Relaxed structures: C2/c Ta6S(001) on Cmcm Fe3Al2Si4(010)

2 cells of Ta6S(001) on 2 of Fe3Al2Si4(010), with [1-10] along [100]; the film is strained by +1.1% and −4.2% in the plane and +1.5% along its normal. The learned potential PET-MAD placed the film on the substrate, for up to three pairs of terminations. DFT then relaxed up to 6 Å on each side of the interface, with the rest of the substrate held and the rest of the film rigid, and the same atoms of each slab alone.

The interface (16 Al, 24 Fe, 8 S, 32 Si and 48 Ta atoms), relaxed in r2SCAN+rVV10:
128
Lattice="-7.2413 0 0 -3.6206 -9.9613 0 0 0 38.4" pbc="T T F"
Si -7.242 -2.496 6.998
Si -3.621 -2.496 6.998
Al -9.053 -8.829 7.145
Al -5.433 -8.829 7.145
Al -9.057 -6.11 7.145
Al -5.436 -6.11 7.145
Fe -7.241 -7.469 8.183
Fe -3.62 -7.469 8.183
Fe -5.436 -3.721 8.22
Fe -1.815 -3.721 8.22
Fe -5.434 -1.255 8.215
Fe -1.813 -1.255 8.215
Si -7.242 -9.826 8.513
Si -3.621 -9.826 8.513
Si -7.243 -5.114 8.513
Si -3.623 -5.114 8.513
Si -7.242 -2.486 9.316
Si -3.621 -2.486 9.316
Si -9.052 -7.47 9.543
Si -5.431 -7.47 9.543
Si -5.432 -4.842 10.232
Si -1.811 -4.842 10.232
Si -5.432 -0.139 10.232
Si -1.811 -0.139 10.232
Fe -7.242 -8.716 10.601
Fe -3.622 -8.716 10.601
Fe -7.242 -6.224 10.602
Fe -3.621 -6.224 10.602
Fe -5.431 -2.488 10.647
Fe -1.81 -2.488 10.647
Al -7.242 -3.9 11.723
Al -3.621 -3.9 11.723
Al -7.242 -1.076 11.724
Al -3.622 -1.076 11.724
Si -9.053 -7.469 11.87
Si -5.432 -7.469 11.87
Si -5.432 -2.496 12.933
Si -1.811 -2.493 12.939
Al -3.612 -6.086 13.119
Al -3.642 -8.865 13.152
Al -7.213 -8.84 13.151
Al -7.26 -6.094 13.152
Fe -9.104 -7.451 14.246
Fe -7.234 -3.733 14.187
Fe -3.63 -3.729 14.189
Fe -7.234 -1.208 14.236
Fe -3.615 -1.246 14.188
Fe -5.389 -7.459 14.288
Si -9.025 -9.783 14.581
Si -9.088 -5.104 14.609
Si -5.406 -5.127 14.566
Si -5.444 -9.812 14.685
Si -5.407 -2.455 15.247
Si -1.809 -2.478 15.27
Si -7.25 -7.358 15.719
Si -3.655 -7.542 15.945
Si -7.156 -4.761 16.189
Si -3.723 -4.794 16.292
Si -3.716 -0.313 16.3
Si -7.101 -0.038 16.303
Fe -7.162 -2.47 16.554
Fe -3.666 -2.538 16.6
Fe -5.589 -8.751 16.73
Fe -8.905 -8.676 16.664
Fe -9.193 -6.181 16.658
Fe -5.434 -6.173 16.73
Al -1.773 -3.799 17.475
Al -1.595 -1.147 17.492
Al -5.555 -3.77 18.023
Si -7.335 -8.968 18.419
Ta -7.63 -6.014 18.449
Ta -5.887 -0.942 18.451
Si -5.082 -7.246 18.796
Al -3.278 -2.097 18.957
Ta -9.705 -8.032 19.238
Ta -3.295 -5.036 19.373
Ta -5.075 -9.749 19.723
Ta -7.742 -2.95 19.65
Ta -6.007 -5.219 20.485
Ta -6.957 -7.669 20.647
Ta -5.122 -2.748 20.635
Ta -4.29 -0.215 20.634
Ta -4.113 -7.27 21.339
Ta -8.747 -5.587 21.488
Ta -2.361 -2.227 21.552
Ta -6.942 -0.65 21.662
Ta -6.015 -9.521 22.549
Ta -4.206 -4.633 22.479
Ta -6.975 -3.432 22.614
Ta -8.782 -8.322 22.662
S -3.867 -8.795 23.284
Ta -6.377 -6.524 23.256
S -2.06 -3.907 23.28
Ta -4.602 -1.55 23.301
S -7.513 -9.382 24.467
Ta -3.154 -6.721 24.467
S -5.689 -4.399 24.45
Ta -1.344 -1.74 24.467
Ta -9.827 -9.824 25.134
Ta -8.017 -4.843 25.134
Ta -5.36 -8.67 25.253
Ta -3.55 -3.689 25.253
Ta -8.014 -7.602 26.158
Ta -6.204 -2.621 26.158
Ta -5.337 -6.016 26.284
Ta -3.527 -1.035 26.284
Ta -3.433 -8.034 27.153
Ta -2.601 -5.521 27.15
Ta -1.623 -3.054 27.153
Ta -0.79 -0.54 27.15
Ta -7.122 -5.235 28.113
Ta -5.311 -0.254 28.113
Ta -6.239 -8.403 28.199
Ta -4.428 -3.422 28.199
Ta -4.479 -6.236 29.085
Ta -2.669 -1.256 29.085
Ta -8.899 -7.221 29.252
Ta -7.089 -2.241 29.252
Ta -3.876 -9.168 29.736
Ta -2.065 -4.188 29.736
S -7.765 -9.328 30.231
S -5.955 -4.347 30.231
Ta -6.482 -7.068 30.754
Ta -4.671 -2.087 30.754
Ta -3.899 -5.084 31.352
Ta -2.088 -0.103 31.352
S -8.798 -5.957 31.524
S -6.987 -0.977 31.524

The strained slab of C2/c Ta6S(001) alone (8 S and 48 Ta atoms), relaxed in r2SCAN+rVV10:
56
Lattice="-7.2413 0 0 -3.6206 -9.9613 0 0 0 25.92" pbc="T T F"
Ta -8.115 -5.789 6.621
Ta -6.304 -0.808 6.62
Ta -5.011 -9.904 7.452
Ta -9.655 -7.965 7.517
Ta -3.2 -4.924 7.452
Ta -7.844 -2.984 7.517
Ta -6.851 -7.663 8.235
Ta -6.021 -5.152 8.181
Ta -5.04 -2.682 8.235
Ta -4.21 -0.172 8.181
Ta -4.141 -7.169 9.26
Ta -2.331 -2.188 9.261
Ta -8.666 -5.582 9.425
Ta -6.856 -0.601 9.425
Ta -5.981 -9.476 10.22
Ta -4.171 -4.496 10.22
Ta -8.731 -8.347 10.342
Ta -6.921 -3.366 10.342
Ta -6.336 -6.485 10.986
Ta -4.526 -1.504 10.986
S -3.841 -8.789 11.067
S -2.03 -3.808 11.067
S -7.465 -9.355 12.19
Ta -3.125 -6.668 12.213
S -5.654 -4.375 12.19
Ta -1.315 -1.688 12.213
Ta -9.798 -9.772 12.879
Ta -7.988 -4.791 12.879
Ta -5.331 -8.617 12.998
Ta -3.521 -3.637 12.998
Ta -7.985 -7.55 13.903
Ta -6.175 -2.569 13.903
Ta -5.308 -5.963 14.029
Ta -3.498 -0.983 14.029
Ta -3.405 -7.982 14.899
Ta -2.572 -5.469 14.896
Ta -1.594 -3.001 14.899
Ta -0.761 -0.488 14.896
Ta -6.21 -8.35 15.945
Ta -7.093 -5.182 15.858
Ta -4.399 -3.37 15.945
Ta -5.282 -0.202 15.858
Ta -4.45 -6.184 16.831
Ta -2.64 -1.203 16.831
Ta -8.87 -7.169 16.998
Ta -7.06 -2.188 16.998
Ta -3.847 -9.116 17.481
Ta -2.036 -4.135 17.481
S -7.736 -9.276 17.976
S -5.926 -4.295 17.976
Ta -6.453 -7.015 18.499
Ta -4.642 -2.035 18.499
Ta -3.87 -5.032 19.097
Ta -2.059 -0.051 19.097
S -8.769 -5.905 19.27
S -6.958 -0.924 19.27

The interface (16 Al, 24 Fe, 8 S, 32 Si and 48 Ta atoms), relaxed in r2SCAN+rVV10:
128
Lattice="-7.2413 0 0 -3.6206 -9.9613 0 0 0 38.4" pbc="T T F"
Al -9.055 -8.816 6.853
Al -5.435 -8.816 6.853
Al -9.059 -6.124 6.855
Al -5.438 -6.124 6.855
Fe -7.242 -7.469 7.888
Fe -3.622 -7.469 7.888
Fe -5.434 -3.785 7.907
Fe -1.813 -3.785 7.907
Fe -5.433 -1.192 7.901
Fe -1.812 -1.192 7.901
Si -7.242 -9.829 8.198
Si -3.622 -9.829 8.198
Si -7.244 -5.111 8.2
Si -3.624 -5.111 8.2
Si -7.242 -2.49 8.672
Si -3.621 -2.49 8.672
Si -9.052 -7.471 9.234
Si -5.432 -7.471 9.234
Si -5.432 -4.828 9.9
Si -1.811 -4.828 9.9
Si -5.432 -0.155 9.898
Si -1.811 -0.155 9.898
Fe -7.243 -8.718 10.286
Fe -3.623 -8.718 10.286
Fe -7.242 -6.222 10.288
Fe -3.622 -6.222 10.288
Fe -5.431 -2.488 10.305
Fe -1.811 -2.488 10.305
Al -7.242 -3.875 11.366
Al -3.621 -3.875 11.366
Al -7.242 -1.101 11.367
Al -3.621 -1.101 11.367
Si -9.054 -7.47 11.55
Si -5.433 -7.47 11.55
Si -5.431 -2.49 12.619
Si -1.81 -2.49 12.619
Al -7.221 -8.901 12.786
Al -3.642 -8.872 12.802
Al -7.24 -6.062 12.775
Al -3.625 -6.069 12.788
Fe -3.628 -3.707 13.838
Fe -8.957 -7.469 13.883
Fe -5.539 -7.478 13.923
Fe -7.234 -3.743 13.927
Fe -7.233 -1.279 13.889
Fe -3.624 -1.23 13.898
Si -9.036 -9.796 14.267
Si -9.03 -5.125 14.261
Si -5.46 -5.134 14.287
Si -5.44 -9.823 14.359
Si -5.476 -2.471 15.012
Si -1.764 -2.51 14.961
Si -3.629 -7.468 15.136
Si -7.214 -7.469 15.717
Si -3.636 -4.775 15.812
Si -7.13 -0.286 15.927
Si -7.237 -4.927 16.032
Si -3.724 -0.102 16.052
Fe -3.601 -2.406 16.189
Fe -9.148 -8.677 16.31
Fe -9.176 -6.197 16.313
Fe -5.306 -8.762 16.375
Fe -5.283 -6.208 16.362
Fe -7.267 -2.623 16.457
Al -2.059 -3.746 17.318
Al -1.83 -1.065 17.301
Al -5.073 -3.661 17.45
Si -3.654 -7.577 17.614
Si -8.251 -8.607 18.425
Si -7.117 -4.147 18.436
Ta -6.772 -0.392 18.501
Al -3.934 -1.577 18.636
Ta -9.061 -5.872 18.847
Ta -5.194 -6.048 19.1
Ta -5.773 -9.469 19.634
Ta -1.325 -2.55 19.721
Si -3.572 -4.064 19.819
Ta -3.206 -8.039 20.081
Ta -5.846 -2.644 20.41
Ta -7.668 -7.521 20.726
Ta -4.98 -0.096 20.653
Ta -7.074 -5.013 20.843
Ta -3.149 -2.065 21.57
Ta -2.462 -5.535 21.725
Ta -0.434 -0.48 21.654
Ta -5.053 -7.121 21.798
Ta -5.03 -4.356 22.543
Ta -6.81 -9.403 22.63
Ta -7.769 -3.191 22.748
Ta -9.548 -8.274 22.808
Ta -5.353 -1.433 23.316
S -2.853 -3.717 23.413
S -4.642 -8.812 23.469
Ta -7.189 -6.359 23.453
S -8.283 -9.284 24.604
Ta -3.934 -6.585 24.601
S -6.464 -4.256 24.569
Ta -2.123 -1.604 24.601
Ta -10.607 -9.688 25.268
Ta -8.796 -4.707 25.268
Ta -6.14 -8.534 25.387
Ta -4.329 -3.553 25.387
Ta -8.793 -7.466 26.291
Ta -6.983 -2.485 26.291
Ta -6.116 -5.88 26.418
Ta -4.306 -0.899 26.418
Ta -4.213 -7.899 27.287
Ta -3.38 -5.385 27.284
Ta -2.403 -2.918 27.287
Ta -1.57 -0.404 27.284
Ta -7.901 -5.099 28.246
Ta -6.091 -0.118 28.246
Ta -7.018 -8.267 28.333
Ta -5.208 -3.286 28.333
Ta -5.258 -6.1 29.219
Ta -3.448 -1.12 29.219
Ta -9.679 -7.085 29.386
Ta -7.869 -2.105 29.386
Ta -4.655 -9.032 29.869
Ta -2.845 -4.052 29.869
S -8.545 -9.192 30.365
S -6.735 -4.211 30.365
Ta -7.261 -6.932 30.887
Ta -5.451 -1.951 30.887
Ta -6.489 -9.929 31.486
Ta -4.678 -4.948 31.486
S -2.336 -5.822 31.658
S -0.525 -0.841 31.658

The interface (16 Al, 24 Fe, 8 S, 32 Si and 48 Ta atoms), relaxed in r2SCAN+rVV10:
128
Lattice="-7.2413 0 0 -3.6206 -9.9613 0 0 0 38.4" pbc="T T F"
Si -7.241 -7.474 6.512
Si -3.62 -7.474 6.512
Al -9.054 -8.932 7.638
Al -5.433 -8.932 7.638
Al -9.055 -6.014 7.642
Al -5.434 -6.014 7.642
Si -7.242 -2.496 7.67
Si -3.621 -2.496 7.67
Fe -7.245 -7.47 8.848
Fe -3.624 -7.47 8.848
Fe -5.435 -3.71 8.892
Fe -1.814 -3.71 8.892
Fe -5.433 -1.267 8.888
Fe -1.812 -1.267 8.888
Si -7.242 -9.816 9.19
Si -3.622 -9.816 9.19
Si -7.245 -5.125 9.191
Si -3.624 -5.125 9.191
Si -7.242 -2.487 9.984
Si -3.621 -2.487 9.984
Si -9.054 -7.47 10.156
Si -5.433 -7.47 10.156
Si -5.431 -4.852 10.894
Si -1.81 -4.852 10.894
Si -5.431 -0.13 10.894
Si -1.81 -0.13 10.894
Fe -7.242 -8.709 11.268
Fe -3.622 -8.709 11.268
Fe -7.242 -6.232 11.268
Fe -3.621 -6.232 11.268
Fe -5.431 -2.49 11.311
Fe -1.81 -2.49 11.311
Al -7.241 -3.888 12.372
Al -3.621 -3.888 12.372
Al -7.241 -1.093 12.372
Al -3.621 -1.093 12.372
Si -9.052 -7.471 12.513
Si -5.431 -7.471 12.513
Si -5.426 -2.483 13.589
Si -1.818 -2.518 13.631
Al -7.262 -8.877 13.792
Al -3.586 -8.868 13.802
Al -7.256 -6.067 13.763
Al -3.623 -6.103 13.781
Fe -7.237 -3.695 14.829
Fe -8.96 -7.455 14.915
Fe -5.524 -7.439 14.901
Fe -3.651 -3.726 14.865
Fe -7.231 -1.224 14.854
Fe -3.625 -1.222 14.923
Si -5.433 -5.136 15.227
Si -1.843 -5.057 15.22
Si -5.429 -9.799 15.256
Si -9.032 -9.777 15.385
Si -5.439 -2.472 15.9
Si -1.82 -2.313 15.989
Si -3.618 -7.433 16.187
Si -7.28 -7.55 16.695
Si -7.213 -4.759 16.791
Si -3.733 -4.821 16.976
Si -7.274 -0.233 16.968
Si -3.518 -0.134 17.1
Fe -5.253 -8.679 17.229
Fe -9.155 -6.147 17.235
Fe -7.161 -2.476 17.263
Fe -3.733 -2.528 17.289
Fe -9.166 -8.697 17.425
Fe -5.558 -6.209 17.413
Al -1.772 -3.646 18.018
Al -5.388 -1.139 18.44
Al -5.524 -3.901 18.529
Ta -3.644 -7.037 18.835
Ta -7.691 -5.929 19.098
Al -2.798 -1.434 19.323
Ta -6.068 -8.382 19.402
Ta -0.285 -0.072 19.652
Ta -3.079 -4.374 20.112
Ta -7.611 -3.027 20.18
Ta -8.388 -9.673 20.796
Ta -5.702 -5.231 20.871
Ta -5.001 -2.419 20.963
Ta -7.151 -7.385 21.414
Ta -3.769 -7.191 21.69
Ta -2.288 -2.046 21.91
Ta -8.634 -5.305 22.162
Ta -6.874 -0.562 22.372
Ta -5.962 -9.353 22.825
Ta -4.065 -4.413 22.905
Ta -6.804 -3.331 23.039
Ta -8.728 -8.187 23.308
S -3.874 -8.584 23.742
Ta -4.45 -1.393 23.708
Ta -6.137 -6.348 23.765
S -1.962 -3.571 23.771
S -7.353 -9.281 24.899
Ta -3.06 -6.531 24.928
S -5.568 -4.225 24.913
Ta -1.25 -1.551 24.928
Ta -9.733 -9.634 25.594
Ta -7.923 -4.654 25.594
Ta -5.266 -8.48 25.713
Ta -3.456 -3.5 25.713
Ta -7.92 -7.412 26.618
Ta -6.109 -2.432 26.618
Ta -5.243 -5.826 26.744
Ta -3.433 -0.845 26.744
Ta -3.34 -7.845 27.614
Ta -2.507 -5.331 27.611
Ta -1.529 -2.864 27.614
Ta -0.697 -0.351 27.611
Ta -7.028 -5.045 28.573
Ta -5.217 -0.065 28.573
Ta -6.145 -8.213 28.66
Ta -4.334 -3.233 28.66
Ta -4.385 -6.047 29.546
Ta -2.575 -1.066 29.546
Ta -8.806 -7.032 29.713
Ta -6.995 -2.051 29.713
Ta -3.782 -8.979 30.196
Ta -1.972 -3.998 30.196
S -7.671 -9.138 30.691
S -5.861 -4.158 30.691
Ta -6.388 -6.878 31.214
Ta -4.577 -1.898 31.214
Ta -5.615 -9.875 31.812
Ta -3.805 -4.894 31.812
S -8.704 -5.768 31.985
S -6.893 -0.787 31.985
